Relaxed surfaces of AlLi7Nb2O10 (P-1)

Miller indices refer to the conventional cell with roughly a = 5.1 Å, b = 5.1 Å, c = 7.8 Å, alpha = 109.1°, beta = 102.6°, gamma = 99.6°. A slab's termination, or an adsorbate's site, needn't be the most stable one. Unless it was free, the lattice is the bulk crystal's, which may come from another functional.

A (01-1) slab (6 Al, 42 Li, 12 Nb and 60 O atoms), relaxed in r2SCAN:
120
Lattice="7.6388 0 0 -3.0937 9.4918 0 0 0 29.4517" pbc="T T F"
Li 2.299 7.489 7.615
O 2.078 3.54 7.771
O 0.631 8.276 7.792
Li 2.306 0.078 7.997
Li 0.697 4.792 8.079
O 0.567 1.083 8.32
O -0.966 5.839 8.362
Li 6.563 2.334 8.497
Li 5.06 7.061 8.55
Li 3.439 4.528 8.802
O 3.533 8.272 8.778
O 5.117 3.547 8.88
O 1.832 6.133 8.983
Li 1.769 9.41 9.005
O 3.307 1.286 9.151
Nb 1.602 2.479 9.17
Nb 0.018 7.242 9.24
O -1.509 8.363 9.55
O 0.057 3.617 9.601
Al -0.011 0.043 9.8
Al -1.509 4.753 9.862
O 6.02 1.152 10.001
O 4.503 5.909 10.028
Nb 4.499 2.339 10.352
Nb 2.973 7.029 10.385
O 2.782 3.475 10.513
O 1.231 8.191 10.544
O 1.004 1.207 10.878
O -0.488 5.978 10.882
Li 2.659 0.1 11.001
Li 1.134 4.736 11.029
O 3.977 8.433 11.32
Li -0.407 2.47 11.368
O 5.548 3.71 11.393
Li -1.965 7.208 11.415
O 2.407 6.119 11.929
Li 5.518 0.131 11.972
O 3.972 1.423 11.95
Li 3.992 4.841 11.991
Li 2.21 2.477 12.194
Li 0.66 7.242 12.22
Li 0.574 0.282 12.58
O 0.616 3.714 12.619
Li -0.973 5.014 12.616
O -0.947 8.464 12.607
O 6.681 1.437 13.214
Li 5.015 2.665 13.159
O 5.126 6.192 13.203
Li 3.463 7.401 13.202
Li 3.428 0.329 13.572
Li 1.871 5.055 13.608
O 3.56 3.942 13.709
O 2.011 8.685 13.694
O 1.825 1.682 14.027
O 0.272 6.436 14.026
Nb 0.046 2.856 14.213
Nb -1.505 7.617 14.218
O 6.176 3.99 14.506
O 4.617 8.735 14.496
Al 6.126 0.397 14.726
Al 4.579 5.143 14.726
O 2.983 6.296 14.946
O 4.541 1.551 14.956
Nb 3.025 2.669 15.234
Nb 1.474 7.43 15.239
O 1.248 3.85 15.426
O -0.305 8.604 15.425
O -2.04 6.344 15.742
O -0.491 1.601 15.758
Li -0.351 5.231 15.844
Li 1.186 0.465 15.879
Li 5.696 2.884 16.25
O 4.033 4.094 16.248
O 2.478 8.849 16.237
Li 4.144 7.621 16.293
O 2.467 1.822 16.845
Li 2.493 5.272 16.836
O 0.904 6.572 16.833
Li 4.04 0.512 16.872
Li 0.86 3.044 17.232
Li -0.69 7.809 17.257
Li 6.735 0.663 17.479
O -0.887 4.167 17.523
Li 5.167 5.445 17.46
O -2.452 8.863 17.501
Li 3.485 3.078 18.037
O 5.182 1.853 18.132
O 3.611 6.576 18.059
Li 1.927 7.816 18.084
Li 0.386 5.55 18.423
Li 1.954 0.695 18.451
O 2.008 4.308 18.57
O 0.516 9.079 18.574
O 0.289 2.095 18.908
O -1.262 6.811 18.939
Nb 6.186 3.257 19.067
Nb 4.66 7.947 19.1
O 4.656 4.377 19.424
O 3.139 9.134 19.451
Al 3.029 5.533 19.59
Al 4.625 0.751 19.652
O 3.029 1.923 19.902
O 1.463 6.668 19.851
Nb 1.502 3.044 20.211
Nb -0.082 7.807 20.282
O -1.787 9 20.301
Li -0.249 0.876 20.447
O -0.312 4.152 20.469
Li 5.72 5.758 20.649
O 4.041 6.739 20.572
O 5.626 2.014 20.673
Li 4.099 3.225 20.902
Li 2.596 7.952 20.955
O 2.486 4.447 21.09
O 0.953 9.203 21.132
Li 0.823 5.494 21.373
Li 2.308 0.716 21.455
O 0.889 2.009 21.66
O -0.558 6.746 21.68
Li -0.779 2.797 21.837

A (01-1) slab (3 Al, 21 Li, 6 Nb and 30 O atoms), relaxed in r2SCAN with the first 25 atoms held:
60
Lattice="4.9916 0 0 2.3672 7.2627 0 0 0 29.1332" pbc="T T F"
O 4.872 4.209 11.948
Li 6.597 5.304 11.962
Li 3.256 2.974 12.281
Li 4.907 0.644 12.599
O 1.641 1.739 12.613
Li 4.007 5.595 13.17
O 5.691 6.8 13.211
Li 5.736 3.36 13.584
O 2.347 4.597 13.694
O 3.95 2.259 14.024
Nb 2.28 0.932 14.206
O 3.11 7.101 14.495
Al 6.513 5.948 14.726
O 4.923 4.794 14.956
Nb 3.386 3.701 15.245
O 1.716 2.374 15.428
O 3.319 0.035 15.757
Li 4.922 1.273 15.868
O 2.342 5.096 16.24
Li 4.027 6.301 16.282
O 4.025 2.894 16.839
Li 5.751 3.989 16.853
Li 2.41 1.659 17.171
O 0.795 0.424 17.503
Li 6.428 6.592 17.49
Li 3.595 4.494 7.613
O 2.323 3.161 7.755
Li 5.659 2.198 8.02
O 4.127 0.881 8.269
Li 4.828 6.978 8.51
O 3.207 5.92 8.723
O 4.734 3.639 8.969
Li 1.612 4.597 8.971
Nb 3.12 2.242 9.215
O 1.556 1.164 9.487
Al 7.342 7.259 9.737
O 5.766 6.078 9.971
Nb 4.198 5 10.399
O 2.572 3.71 10.5
O 4.16 1.358 10.782
Li 5.789 2.512 11.107
O 3.191 6.417 11.251
Li 2.563 0.379 11.508
O 4.854 5.467 17.99
Li 3.191 4.238 18.163
Li 4.967 2.005 18.533
O 1.54 3.263 18.481
O 3.135 0.878 18.881
Nb 3.864 6.869 19.117
O 2.291 5.769 19.399
Al 5.711 4.564 19.544
O 4.122 3.446 19.8
Nb 2.587 2.307 20.231
O 0.906 1.071 20.276
O 4.845 5.902 20.524
Li 6.33 7.181 20.648
Li 3.239 4.879 20.931
O 1.56 3.725 21.043
Li 5.075 2.439 21.42
O 3.427 1.53 21.633

A (1-13) slab (5 Al, 35 Li, 10 Nb and 50 O atoms), relaxed in r2SCAN:
100
Lattice="6.5446 0 0 0.1811 12.8369 0 0 0 23.6637" pbc="T T F"
O 0.195 0.078 7.158
O 5.162 4.12 7.182
O 3.697 1.187 7.382
Li 5.744 1.936 7.373
Li 3.271 3.208 7.446
O 4.004 7.695 7.389
Li 0.656 4.638 7.524
Li 6.19 8.324 7.475
O 1.586 8.977 7.515
Li 0.824 10.713 7.474
Li 4.886 12.213 7.494
O 2.706 5.217 7.644
Li 1.855 7.073 7.636
O 2.747 11.43 7.588
Nb 1.974 0.388 7.701
Nb 4.503 5.802 7.71
Al 3.286 9.441 7.749
O 5.089 10.144 7.716
O 1.344 2.518 7.763
O 6.483 6.434 7.88
O 1.796 0.58 9.57
Li 3.989 1.358 9.614
O 4.642 5.781 9.63
Li 1.449 8.916 9.552
O 3.375 9.532 9.579
O 5.9 1.958 9.722
Nb 1.099 2.713 9.66
O 0.535 4.514 9.7
Li 2.595 5.116 9.671
Al 6.529 6.422 9.744
Nb 5.4 10.095 9.664
O 0.597 10.808 9.669
O 5.914 8.256 9.784
Li 2.513 11.315 9.787
O 4.734 12.128 9.816
O 3.093 3.168 9.939
Li 4.999 3.781 9.946
O 1.795 6.962 9.905
Li 3.841 7.655 9.875
Li 6.613 12.794 9.873
O 6.51 6.345 11.643
O 5.118 10.249 11.633
O 1.302 2.529 11.69
Li 1.646 0.55 11.845
O 3.737 1.247 11.77
Li 5.811 1.857 11.763
Al 3.122 3.132 11.832
Li 4.598 5.713 11.818
Li 3.212 9.55 11.832
Li 0.72 10.876 11.789
O 2.682 11.546 11.804
Nb 4.445 12.242 11.78
Li 0.432 4.407 11.901
O 2.506 5.016 11.894
Nb 1.979 6.858 11.884
O 3.743 7.554 11.86
Li 5.705 8.224 11.874
O 4.941 3.734 11.974
O 1.307 8.851 12.031
O 6.459 12.755 12.021
Li 1.245 2.482 13.718
O 3.15 3.096 13.725
Li 6.357 6.306 13.791
O 1.69 6.972 13.848
Li 2.583 11.445 13.789
O 4.629 12.138 13.759
O 0.343 4.305 13.941
Li 3.912 7.785 13.876
O 0.511 10.844 13.88
Al 6.44 12.678 13.92
O 1.601 0.483 14.034
Li 3.649 1.147 13.992
O 5.708 1.749 13.964
Nb 5.145 3.55 14.004
Li 2.254 4.905 14.05
O 5.827 8.292 13.995
Nb 1.024 9.005 14
O 4.447 5.683 14.093
O 3.049 9.568 14.084
Li 4.975 10.184 14.111
O 6.487 12.666 15.784
O 4.9 3.745 15.901
O 1.335 8.956 15.947
Al 3.138 9.659 15.915
Nb 1.74 0.461 15.953
O 3.537 1.046 16.02
Nb 4.27 5.875 15.962
Li 4.57 12.027 16.028
Li 5.588 1.625 16.139
O 3.678 7.67 16.076
O 4.839 10.123 16.148
Li 2.973 3.055 16.218
Li 1.538 6.887 16.17
Li 5.6 8.387 16.19
Li 0.235 10.776 16.189
Li 0.499 4.327 16.291
O 2.546 5.076 16.282
O 2.42 11.405 16.275
O 1.081 2.143 16.482
O 6.049 6.185 16.506

A (1-10) slab (3 Al, 21 Li, 6 Nb and 30 O atoms), relaxed in r2SCAN with the first 23 atoms held:
60
Lattice="6.5446 0 0 3.1217 7.0633 0 0 0 26.7723" pbc="T T F"
O 3.724 6.201 11.225
Li 6.414 3.76 11.468
O 2.559 1.319 11.711
Li 8.166 5.995 11.906
O 4.528 3.601 12.139
Li 0.483 1.073 12.26
O 6.259 5.836 12.531
Li 2.336 3.194 12.729
O 4.985 0.833 12.908
Nb 4.262 5.411 12.876
O 6.941 2.858 13.244
Al 3.162 0.457 13.386
O 2.504 5.12 13.528
O 1.339 0.082 13.865
Nb 5.183 2.567 13.896
Li 7.109 4.784 14.043
O 3.186 2.142 14.241
Li 8.963 6.905 14.512
O 4.917 4.377 14.633
Li 1.279 1.983 14.866
O 6.886 6.659 15.061
Li 3.031 4.218 15.304
O 5.721 1.777 15.547
O 6.814 5.976 7.458
Li 3.105 3.624 7.908
Li 4.977 5.819 8.166
O 7.851 3.236 8.271
Li 3.616 0.579 8.469
O 3.085 5.421 8.615
Nb 7.552 5.059 8.833
O 1.752 0.388 9.087
Li 5.733 2.835 9.079
O 3.749 2.409 9.226
O 5.849 4.675 9.649
Al 3.173 6.956 9.71
O 7.871 6.759 9.931
Nb 1.996 2.154 10.069
O 6.54 1.68 10.316
Li 3.93 4.332 10.289
Li 5.815 6.455 10.739
O 1.765 3.904 10.772
Li 4.642 1.526 11.104
Li 4.882 6.494 15.827
O 7.661 4.051 15.895
Li 3.587 1.467 16.134
O 2.957 6.279 16.345
O 1.624 1.199 16.744
Li 5.534 3.612 16.729
Nb 7.447 5.744 16.794
Al 6.321 0.934 17.036
O 3.58 3.234 17.074
O 5.68 5.575 17.423
O 4.603 0.48 17.66
Li 3.685 5.078 17.691
Nb 1.837 2.899 17.954
O 6.42 2.423 18.088
Li 2.756 0.276 18.393
O 8.281 4.783 18.365
Li 4.515 2.175 18.626
O 2.618 1.98 19.29
